Orthorhombic Fr3KBr4 from first principles

The starting structure is a guess, made by putting other elements into another crystal's structure, with its cell estimated from like compounds, by learned potentials and a fit to DFT's volumes.

Method
HSE06: hybrid DFT (VASP), gave the structure
r2SCAN: meta-GGA DFT (VASP), relaxed for itself
PET-MAD-S 1.6: machine-learned potential, relaxed for itself

Computing times, on virtual CPUs of a shared Intel Xeon server
Method | k-points | One run
HSE06 (VASP) | 2×2×3 | 6.9 min on 2 CPUs
r2SCAN (VASP) | 3×3×5 | 4.9 min on 1 CPU
rSCAN (VASP) | 3×3×5 | 5.4 min on 1 CPU
v2-sregTM (VASP) | 3×3×5 | 3.4 min on 1 CPU
DD-r2SCANH (VASP) | 2×2×3 | 5.8 min on 2 CPUs
PET-MAD-S 1.6 | n/a | under 1 s on 1 CPU
One run is the wall time to compute the 8-atom cell from scratch, at fixed geometry with those k-points, plus any analysis of its bands, orbitals and charges, which differs between methods. One run of DD-r2SCANH (VASP) leaves out the run for its permittivity. Semilocal runs correct the energies, forces and stresses of HSE06 (VASP) for a coarse k-mesh, and a single run's time leaves them out.

The formation energy's elemental references include the Br2 molecule. The HSE06 k-mesh is coarse, which can put its gap about 0.05 eV off.

Structure
{"space_group": "Cmmm (No. 65)", "abc_angstrom": [10.36, 14.608, 5.159], "angles": [90, 90, 90], "sites": [["K", "2b", 0, 0.5, 0], ["Br", "4h", 0.2682, 0, 0.5], ["Br", "4i", 0, 0.2608, 0], ["Fr", "2a", 0, 0, 0], ["Fr", "4f", 0.25, 0.25, 0.5]]}

Fr has 6 Br at 3.66 to 3.81 Å; K has 6 Br at 3.49 to 3.52 Å.

Properties
Property | Method and value
Band gap (eV) | HSE06 gives 4.92, r2SCAN gives 4.36
Formation energy (eV/atom) | HSE06 gives −1.877, r2SCAN gives −2.030, PET-MAD-S 1.6 gives −1.964
Volume per atom (Å³) | HSE06 gives 48.80, r2SCAN gives 48.05, PET-MAD-S 1.6 gives 47.72
Harmonic-mean electron mass (m_e) | HSE06 gives 0.356, r2SCAN gives 0.360
Highest TO phonon at Γ (cm⁻¹) | PET-MAD-S 1.6 gives 87

In HSE06 the gap is nearly direct; the conduction edge is mainly Fr s and Br s. The hybrid DD-r2SCANH in the program VASP disagrees on the band gap, giving 6.69 eV.

Stability
At 0 K, PBEsol in the program VASP finds no imaginary vibration at the zone centre, though PET-MAD-S 1.6 finds almost no stiffness against one strain.